Relaxed surfaces of Ba2ZnS3 (Pnma)

Miller indices refer to the conventional cell with roughly a = 12.1 Å, b = 4.2 Å, c = 12.7 Å. A slab's termination, or an adsorbate's site, needn't be the most stable one. Unless it was free, the lattice is the bulk crystal's, which may come from another functional.

A (013) slab (32 Ba, 48 S and 16 Zn atoms), relaxed in r2SCAN:
96
Lattice="12.0939 0 0 0 17.8985 0 0 0 26.7654" pbc="T T F"
Zn 9.344 7.758 8.29
S 11.449 8.606 8.282
Zn 8.797 16.707 8.29
S 6.692 17.556 8.282
Ba 8.067 2.443 8.426
Ba 0.102 5.599 8.354
Ba 10.074 11.392 8.426
Ba 5.945 14.548 8.354
S 1.598 2.882 8.54
S 8.962 5.488 8.462
S 4.449 11.831 8.54
S 9.179 14.437 8.462
S 10.339 0.297 8.889
S 7.802 9.247 8.889
Zn 3.236 4.289 9.127
Zn 2.811 13.238 9.127
S 2.857 6.534 9.22
S 3.19 15.484 9.22
S 5.392 3.629 9.346
S 0.655 12.578 9.346
Ba 3.809 0.824 9.546
Ba 5.995 6.804 9.513
Ba 2.238 9.773 9.546
Ba 0.051 15.753 9.513
Zn 9.184 4.994 10.848
Zn 8.957 13.943 10.848
Ba 12.012 2.36 11.172
Ba 6.129 11.309 11.172
S 8.762 2.684 11.448
S 11.399 5.53 11.38
Ba 10.089 8.459 11.43
S 9.379 11.634 11.448
S 6.742 14.48 11.38
Ba 8.052 17.408 11.43
S 4.498 8.665 11.671
S 1.549 17.614 11.671
S 7.697 6.282 12.06
S 10.444 15.231 12.06
S 5.238 0.462 12.393
S 2.706 3.208 12.375
Ba 2.185 6.484 12.411
S 0.809 9.411 12.393
S 3.341 12.157 12.375
Ba 3.862 15.433 12.411
Ba 5.84 3.688 12.523
Ba 0.207 12.638 12.523
Zn 3.029 0.974 12.97
Zn 3.018 9.923 12.97
Zn 9.076 2.018 13.796
Zn 9.065 10.967 13.796
Ba 6.254 8.253 14.242
Ba 11.887 17.202 14.242
S 11.285 2.53 14.372
Ba 9.909 5.458 14.354
S 9.388 8.734 14.39
S 6.856 11.479 14.372
Ba 8.232 14.407 14.354
S 8.752 17.683 14.39
S 4.397 5.659 14.705
S 1.65 14.608 14.705
S 7.596 3.276 15.094
S 10.545 12.226 15.094
S 2.715 0.308 15.317
Ba 2.005 3.482 15.335
S 3.332 9.257 15.317
Ba 4.042 12.432 15.335
S 0.695 6.411 15.385
S 5.352 15.36 15.385
Ba 5.965 0.632 15.594
Ba 0.082 9.581 15.594
Zn 2.91 6.948 15.917
Zn 3.137 15.897 15.917
Ba 9.856 2.168 17.219
Ba 8.285 11.118 17.219
Ba 6.098 5.138 17.253
Ba 12.042 14.087 17.253
S 6.702 8.312 17.42
S 11.439 17.262 17.42
S 9.237 5.407 17.545
S 8.904 14.356 17.545
Zn 8.858 7.652 17.639
Zn 9.283 16.602 17.639
S 4.292 2.695 17.877
S 1.755 11.644 17.877
S 7.645 0.11 18.226
S 10.496 9.059 18.226
Ba 2.02 0.549 18.339
S 3.132 6.453 18.303
Ba 4.027 9.499 18.339
S 2.915 15.403 18.303
Ba 11.992 6.342 18.411
Ba 6.149 15.292 18.411
S 0.645 3.335 18.483
Zn 2.75 4.184 18.475
S 5.402 12.284 18.483
Zn 3.297 13.133 18.475

A (112) slab (32 Ba, 48 S and 16 Zn atoms), relaxed in r2SCAN:
96
Lattice="12.8076 0 0 2.7751 14.96 0 0 0 29.658" pbc="T T F"
S 14.1 13.813 7.997
S 4.06 3.819 8.129
Ba 13.998 10.859 8.583
S 11.234 9.29 8.757
Zn 12.481 7.437 8.955
Ba 8.945 7.375 9.349
S 11.511 5.371 9.372
Ba 3.902 14.568 9.412
S 1.813 7.87 9.507
Ba 9.933 2.557 9.648
S 7.549 4.583 9.643
Zn 5.32 4.793 9.624
Ba 5.431 1.55 9.776
S 8.152 0.058 9.863
Ba 1.85 4.764 9.969
S 6.979 13.682 10.01
Zn 13.055 14.006 9.992
S 3.811 11.549 10.098
Ba 9.721 12.104 10.104
Zn 6.056 11.658 10.297
S 7.357 9.825 10.436
Ba 4.433 8.688 11.22
S 2.552 1.891 11.3
S 12.651 11.835 11.321
S 11.658 0.335 11.406
S 4.333 5.331 11.718
Zn 11.125 5.41 11.778
Ba 12.637 8.708 12.012
S 9.76 7.233 12.289
Zn 3.951 3.111 12.704
S 10.037 3.429 12.65
Ba 7.35 5.163 12.731
S 13.202 5.649 12.808
S 6.036 2.122 12.895
Ba 2.587 12.564 12.896
Ba 8.76 0.337 12.961
S 9.519 12.795 13.216
Ba 6.809 14.501 13.202
Ba 13.055 2.46 13.34
S 2.438 9.383 13.55
Zn 11.606 11.809 13.543
Ba 8.199 9.912 13.573
S 5.511 11.524 13.713
S 5.872 7.795 13.96
Ba 3.027 6.378 14.49
Zn 4.543 9.609 14.602
S 11.244 9.693 14.716
S 3.969 14.751 14.77
S 2.951 3.148 14.942
S 13.001 13.051 14.888
Zn 9.652 3.233 15.056
Ba 11.168 6.464 15.168
S 8.323 5.047 15.698
S 8.684 1.317 15.945
Zn 2.59 1.033 16.115
Ba 5.996 2.93 16.085
S 11.757 3.459 16.108
Ba 13.947 10.381 16.318
S 4.676 0.047 16.442
Ba 10.162 13.301 16.456
Ba 5.435 12.505 16.697
Ba 11.609 0.278 16.762
S 8.159 10.719 16.763
S 13.8 7.193 16.85
Ba 6.846 7.679 16.927
S 4.158 9.413 17.008
Zn 10.244 9.73 16.954
S 4.435 5.609 17.369
Ba 1.558 4.134 17.646
Zn 3.07 7.431 17.88
S 9.862 7.51 17.94
S 1.544 1.006 18.338
S 2.537 12.507 18.252
Ba 9.762 4.154 18.439
S 11.644 10.95 18.358
S 6.838 3.016 19.222
Zn 8.139 1.184 19.361
Ba 4.474 0.738 19.554
S 10.384 1.292 19.561
S 9.991 14.119 19.648
Ba 12.345 8.078 19.689
Zn 3.915 13.796 19.666
S 6.043 12.784 19.795
Ba 8.764 11.291 19.882
Zn 8.875 8.049 20.034
S 6.646 8.258 20.015
Ba 4.262 10.285 20.01
S 12.382 4.972 20.151
Ba 13.069 13.234 20.246
Ba 5.25 5.466 20.309
S 2.684 7.47 20.286
Zn 1.714 5.405 20.703
S 2.961 3.552 20.901
Ba 13.005 1.982 21.075
S 10.135 9.022 21.529
S 2.87 13.988 21.661

A (100) slab (8 Ba, 12 S and 4 Zn atoms), relaxed in r2SCAN:
24
Lattice="4.2156 0 0 0 12.6656 0 0 0 28.022" pbc="T T F"
S 1.054 3.792 8.176
Zn 3.162 2.612 8.335
Ba 3.162 6.111 9.15
S 3.162 0.693 9.416
S 1.054 8.087 10.157
Ba 3.162 10.443 10.786
Ba 1.054 2.109 11.162
S 3.162 4.525 11.744
S 1.054 11.943 12.617
Ba 1.054 6.567 13.084
S 3.162 8.964 13.662
Zn 3.162 3.816 13.976
Zn 1.054 10.149 14.046
S 1.054 2.631 14.36
Ba 3.162 0.234 14.938
S 3.162 5.61 15.405
S 1.054 10.858 16.278
Ba 3.162 8.441 16.86
Ba 1.054 4.111 17.236
S 3.162 1.755 17.865
S 1.054 7.025 18.606
Ba 1.054 12.444 18.872
Zn 1.054 8.945 19.687
S 3.162 10.125 19.846

A (101) slab (16 Ba, 24 S and 8 Zn atoms), relaxed in r2SCAN with the first 27 atoms held:
48
Lattice="4.2156 0 0 0 17.5123 0 0 0 33.4832" pbc="T T F"
Ba 1.054 6.196 12.198
Ba 1.054 14.616 12.519
S 3.162 3.806 12.597
Ba 3.162 10.263 13.596
S 3.162 16.869 13.56
Ba 1.054 1.688 13.785
S 3.162 7.132 14.497
S 3.162 13.295 14.639
Zn 3.162 4.829 14.697
Zn 1.054 12.684 15.735
S 1.054 4.217 15.793
S 1.054 10.38 15.935
Ba 3.162 15.824 16.647
Ba 1.054 7.249 16.836
S 1.054 0.643 16.872
S 1.054 13.706 17.835
Ba 3.162 2.896 17.912
Ba 3.162 11.316 18.234
S 3.162 5.964 18.897
Zn 1.054 0.337 19.163
S 1.054 9.138 19.455
S 3.162 16.726 19.723
Zn 3.162 8.015 20.016
S 1.054 2.388 20.281
Ba 1.054 14.548 20.945
Ba 1.054 5.456 21.266
S 3.162 12.158 21.344
S 1.054 9.827 8.117
Ba 3.162 7.409 8.175
S 1.054 5.264 9.026
Ba 3.162 12.07 9.328
Ba 3.162 2.977 9.717
S 3.162 14.914 10.261
Zn 1.054 9.483 10.387
S 1.054 0.804 10.603
S 3.162 8.356 11.012
Zn 3.162 17.064 11.131
S 1.054 11.486 11.536
Ba 3.162 1.056 22.32
S 3.162 7.732 22.279
Ba 1.054 10.02 22.468
S 3.162 15.439 23.202
S 3.162 4.07 23.514
Zn 3.162 13.035 23.516
Zn 1.054 3.187 24.169
S 1.054 1.01 24.643
S 1.054 12.574 24.581
Ba 1.054 15.618 25.232

A (212) slab (32 Ba, 48 S and 16 Zn atoms), relaxed in r2SCAN:
96
Lattice="14.7427 0 0 4.8217 14.431 0 0 0 28.8664" pbc="T T F"
Ba 6.991 13.595 8.259
Zn 17.59 12.724 8.58
S 6.05 10.729 8.842
S 16.163 11.181 8.794
S 18.791 14.412 9
S 13.091 7.405 9.334
S 9.506 12.396 9.39
S 8.782 3.124 9.501
Ba 10.462 5.726 9.49
Zn 8.194 10.55 9.518
Ba 6.458 1.129 9.558
Zn 13.954 5.442 9.957
Ba 15.995 8.37 9.961
S 3.228 1.285 10.139
S 9.15 8.572 10.075
S 13.379 13.272 10.145
Ba 10.869 1.035 10.196
S 12.657 3.594 10.244
Ba 11.796 10.493 10.179
Ba 6.13 7.826 10.356
S 5.144 4.598 10.843
Zn 15.134 11.909 10.854
S 15.929 5.515 11.007
Ba 4.518 11.917 11.335
Ba 15.398 2.454 11.46
Zn 4.317 2.655 11.739
S 3.634 8.94 11.917
S 14.28 9.911 12.094
Ba 7.846 4.094 12.373
S 16.487 12.999 12.38
Ba 8.706 13.487 12.414
Zn 11.739 3.799 12.48
S 6.139 1.329 12.576
S 10.585 5.814 12.566
S 6.879 10.666 12.784
Ba 13.621 6.831 12.938
Ba 3.593 5.964 13.129
S 10.274 2.009 13.159
S 11.01 11.428 13.16
S 5.574 14.188 13.222
S 6.642 7.009 13.313
Ba 9.282 8.737 13.331
Ba 13.314 13.66 13.269
Zn 5.439 8.981 13.526
S 2.828 2.849 13.71
S 13.57 3.782 13.919
Zn 12.777 10.216 14.045
Ba 16.63 10.397 14.261
Ba 12.855 0.719 14.605
Zn 1.966 0.901 14.822
S 15.915 7.334 14.947
S 11.915 8.268 15.157
Zn 9.303 2.135 15.34
Ba 5.46 2.379 15.535
S 8.101 4.107 15.553
S 13.991 11.359 15.644
Ba 6.251 11.887 15.597
Ba 11.15 5.152 15.737
S 4.468 9.108 15.708
S 8.554 14.119 15.706
Ba 15.865 4.285 15.928
S 7.863 0.45 16.082
S 4.157 5.302 16.3
S 8.604 9.787 16.29
Zn 3.003 7.318 16.386
Ba 6.896 7.023 16.493
Ba 10.858 12.06 16.452
S 17.82 12.548 16.487
S 0.463 1.205 16.772
S 11.108 2.176 16.95
Zn 10.426 8.462 17.128
Ba 14.087 8.662 17.406
Ba 15.046 13.63 17.531
S 13.556 5.601 17.86
S 9.599 6.519 18.024
Zn 19.173 13.638 18.013
Ba 8.613 3.29 18.51
S 16.828 7.523 18.622
Ba 2.946 0.623 18.688
S 11.515 9.831 18.727
Ba 3.874 10.082 18.67
S 6.186 12.275 18.722
S 5.593 2.544 18.792
Ba 13.49 2.746 18.905
Zn 15.531 5.674 18.909
Zn 6.548 0.567 19.349
Ba 8.284 9.987 19.309
Ba 4.281 5.39 19.376
S 5.961 7.992 19.366
S 1.652 3.711 19.532
S 10.058 13.151 19.477
S 15.516 11.135 19.866
S 8.692 0.387 20.025
S 18.144 14.367 20.072
Zn 16.717 12.823 20.287
Ba 12.573 11.953 20.607

A (213) slab (32 Ba, 48 S and 16 Zn atoms), relaxed in r2SCAN with the first 42 atoms held:
96
Lattice="14.7427 0 0 7.2325 16.3722 0 0 0 27.8472" pbc="T T F"
S 6.95 0.577 11.71
S 6.027 9.821 11.807
Ba 5.317 6.687 11.921
Ba 16.519 14.778 12.037
S 1.667 2.809 12.099
Zn 12.674 15.06 12.124
Ba 8.665 3.319 12.18
Zn 9.163 6.827 12.181
S 10.987 1.103 12.457
S 10.988 5.471 12.715
Ba 13.31 3.255 12.992
Zn 16.534 7.886 13.048
Zn 20.045 16.119 12.991
S 5.566 3.765 13.073
Ba 12.688 8.168 13.135
Ba 9.148 16.259 13.251
S 8.438 13.125 13.365
S 15.025 5.997 13.462
S 15.348 9.806 13.551
S 19.143 13.961 13.733
Ba 18.447 10.769 13.812
Ba 8.35 9.986 14.035
S 7.653 6.794 14.114
S 11.449 10.949 14.296
S 11.772 14.758 14.385
S 3.616 7.63 14.483
Ba 2.906 4.496 14.597
Ba 14.109 12.587 14.713
S 13.999 0.618 14.774
Zn 10.263 12.869 14.799
Ba 6.254 1.128 14.855
Zn 6.752 4.636 14.856
S 15.809 15.284 15.133
S 8.577 3.28 15.39
Ba 10.899 1.064 15.667
S 3.155 1.573 15.748
Zn 14.123 5.695 15.723
Zn 17.634 13.927 15.667
Ba 10.277 5.977 15.81
Ba 6.737 14.068 15.926
S 6.027 10.934 16.04
S 12.614 3.806 16.137
S 6.103 1.358 8.006
Ba 6.732 4.358 8.165
Zn 8.188 1.076 8.807
Ba 13.422 14.712 8.88
S 16.446 15.439 8.93
S 9.477 2.966 8.971
S 12.35 11.177 8.957
Ba 11.632 0.893 9.392
S 4.132 4.871 9.503
S 13.597 3.327 9.684
Ba 11.146 5.544 9.658
Zn 11.825 9.228 9.871
S 13.437 7.641 10.003
Ba 15.942 5.455 10.237
S 8.042 5.951 10.396
Ba 15.136 10.46 10.398
Ba 4.451 2.044 10.607
Zn 14.938 1.802 10.674
S 17.906 11.982 10.651
S 10.882 15.302 10.68
S 17.354 8.159 10.839
Zn 18.776 9.928 10.762
S 21.415 16.025 11.005
Ba 6.079 12.917 11.319
S 10.073 8.964 11.399
Ba 10.904 12.225 11.432
S 13.931 13.146 11.65
S 12.866 7.609 16.197
Ba 15.893 8.53 16.416
S 16.724 11.79 16.449
Ba 5.975 7.838 16.529
S 5.382 4.729 16.842
S 9.443 12.596 17.008
Zn 8.021 10.827 17.085
Ba 15.114 2.339 17.24
Zn 4.626 2.581 17.173
S 15.914 5.453 17.167
S 8.891 8.773 17.196
Ba 11.661 10.295 17.449
S 18.755 14.804 17.451
Ba 10.855 15.299 17.611
S 13.36 13.114 17.844
Zn 14.972 11.527 17.976
S 5.967 1.056 18.164
Ba 15.651 15.21 18.19
S 7.922 15.884 18.344
Ba 7.933 3.49 18.455
S 10.087 1.417 18.876
S 10.351 5.316 18.917
S 14.447 9.578 18.891
Zn 11.377 3.306 19.04
Ba 13.375 6.043 18.967
Ba 12.832 0.025 19.682
S 13.461 3.025 19.841

A (113) slab (32 Ba, 48 S and 16 Zn atoms), relaxed in r2SCAN:
96
Lattice="12.8076 0 0 4.1626 17.4078 0 0 0 27.1164" pbc="T T F"
S 8.216 13.01 7.747
S 5.328 5.593 8.386
Ba 5.668 8.6 8.384
S 8.912 3.89 8.527
Zn 9.777 14.39 8.537
Zn 7.546 5.653 8.696
Ba 11.014 6.136 8.673
S 10.037 16.626 8.739
S 12.422 8.892 8.792
S 8.482 7.752 8.86
Ba 6.187 2.471 9.017
Ba 14.108 11.464 9.219
Zn 14.205 7.597 9.29
Ba 9.646 10.838 9.257
S 11.686 13.227 9.426
Zn 16.584 16.222 9.426
S 15.688 14.111 9.469
S 13.956 5.333 9.628
S 11.213 0.675 9.667
Ba 1.187 2.141 9.782
Ba 12.936 16.123 9.751
Ba 6.096 13.479 9.879
S 5.936 16.562 9.983
S 3.119 8.78 10.107
S 6.65 10.389 10.726
S 3.887 2.591 11.292
Ba 4.028 5.831 11.261
Ba 9.675 3.147 11.495
S 7.376 1.014 11.57
Ba 8.691 16.822 11.597
S 10.922 6.114 11.805
S 8.439 13.539 11.816
S 6.916 4.679 11.926
Zn 13.02 5.07 11.86
Zn 15.253 13.726 11.853
Ba 8.185 7.76 12.085
Ba 12.786 8.656 12.15
S 14.18 11.554 12.306
S 10.139 10.277 12.384
Zn 8.048 11.327 12.378
Zn 5.95 2.62 12.463
S 12.72 2.775 12.545
Ba 11.443 13.324 12.636
Ba 16.765 16.877 12.625
S 13.857 15.367 12.673
Ba 4.364 10.534 12.846
S 4.499 13.728 12.905
S 1.629 6.066 13.387
S 5.309 7.588 13.729
S 6.601 17.334 14.212
Ba 2.574 3.12 14.271
S 10.05 15.694 14.444
Ba 8.302 0.33 14.48
Ba 7.143 14.185 14.491
S 7.026 10.88 14.571
Zn 11.697 2.327 14.738
S 9.607 3.377 14.732
Zn 13.795 11.034 14.654
S 5.565 2.1 14.81
Ba 6.959 4.998 14.966
Ba 11.56 5.894 15.031
S 12.829 8.975 15.191
S 11.306 0.115 15.301
S 8.824 7.54 15.311
Zn 6.725 8.584 15.256
Zn 8.655 17.336 15.263
S 12.369 12.641 15.546
Ba 15.216 14.24 15.52
Ba 10.07 10.508 15.622
S 3.051 11.063 15.825
Ba 2.909 7.823 15.855
S 13.095 3.266 16.39
S 3.818 4.874 17.01
S 5.164 14.5 17.134
Ba 0.842 0.175 17.237
Ba 5.751 11.513 17.334
S 8.532 12.98 17.449
Ba 10.972 14.939 17.366
S 5.789 8.321 17.489
S 8.22 16.951 17.647
S 8.059 0.427 17.691
Zn 7.324 14.84 17.691
Zn 5.541 6.057 17.827
Ba 5.637 2.19 17.897
Ba 10.1 2.816 17.859
Ba 13.558 11.183 18.1
S 7.324 4.762 18.325
S 11.263 5.902 18.257
Ba 8.731 7.518 18.444
Zn 12.2 8.001 18.421
S 13.871 14.435 18.378
S 10.833 9.764 18.589
Zn 14.131 16.672 18.579
Ba 1.269 5.054 18.732
S 14.418 8.061 18.73
S 11.529 0.644 19.369

A (311) slab (32 Ba, 48 S and 16 Zn atoms), relaxed in r2SCAN:
96
Lattice="13.3488 0 0 -3.9939 17.0368 0 0 0 28.3767" pbc="T T F"
S 6.774 16.258 8.083
S 6.038 2.03 8.542
S 2.931 13.585 8.53
Ba 3.966 4.284 8.631
Ba 3.871 16.378 8.967
S 1.375 5.858 9.128
S -0.727 10.847 9.143
Ba -1.066 7.764 9.246
Ba 0.195 13.764 9.455
Zn 11.077 0.642 9.713
S 9.142 9.192 9.682
Zn 4.551 1.062 9.812
Ba 8.243 14.515 10.097
S 2.681 2.248 10.434
Ba -0.13 3.564 10.709
Zn 7.433 10.145 10.681
Ba 4.237 12.092 10.664
S 9.524 1.974 10.765
S 12.973 0.328 10.927
S 10.811 5.596 10.852
S 5.475 9.108 10.935
Zn 0.458 10.638 10.962
S 1.236 16.37 11.08
Ba 7.948 6.731 11.167
S 5.109 5.006 11.443
Ba 2.942 7.265 11.399
S 5.427 14.876 11.568
S -2.3 13.833 11.763
Ba 10.655 10.655 11.891
Ba 6.715 2.234 12.01
S 0.163 8.693 12.061
S 7.674 12.007 12.139
S 1.261 12.455 12.091
Zn 3.366 3.64 12.232
Zn 10.055 3.806 12.155
Ba -1.615 16.813 12.412
S 1.565 5.037 13.121
Ba 10.878 0.21 13.204
Zn -0.664 13.297 13.338
Zn 5.983 13.463 13.311
Ba 2.78 14.874 13.503
S 11.74 3.214 13.631
S 8.222 4.666 13.592
S 9.312 8.298 13.624
Ba -1.41 6.375 13.689
S 4.09 2.215 13.925
Ba 6.328 9.614 13.991
S 4.311 12.017 13.957
S 3.713 7.837 14.42
Ba 1.695 10.24 14.386
S 7.928 0.602 14.451
Ba 9.433 13.479 14.688
S -3.717 16.64 14.745
S -1.288 11.556 14.752
S -0.198 15.188 14.785
Ba 5.244 4.98 14.874
Zn 8.688 6.557 15.039
Zn 2.04 6.391 15.066
Ba 1.139 2.607 15.173
S 6.459 14.817 15.255
Ba 9.638 3.041 15.964
Zn 4.658 16.214 16.145
S 0.35 7.847 16.237
Zn -2.031 16.048 16.221
S 6.762 7.399 16.286
S 7.861 11.161 16.315
Ba 5.303 0.583 16.367
Ba 10.717 9.199 16.486
S 10.324 6.021 16.614
S 2.596 4.978 16.808
S 2.915 14.848 16.934
Ba 5.082 12.589 16.977
Ba 0.076 13.123 17.209
S 6.787 3.484 17.297
S 12.394 2.489 17.449
Zn 7.566 9.216 17.415
S 2.548 10.746 17.442
S -2.787 14.258 17.525
S 2.494 0.843 17.611
Ba 3.787 7.762 17.713
Zn 0.59 9.709 17.695
Ba 8.153 16.29 17.667
S 9.337 0.57 17.943
Ba -0.219 5.339 18.28
Zn 7.467 1.756 18.565
Zn 0.94 2.175 18.664
S -1.119 10.662 18.695
Ba 7.829 6.09 18.922
Ba 9.09 12.09 19.13
S 8.75 9.007 19.233
S 6.649 13.996 19.248
Ba 4.153 3.476 19.41
Ba 4.057 15.57 19.745
S 5.979 0.788 19.835
S 5.093 6.269 19.847
S 1.249 3.596 20.293
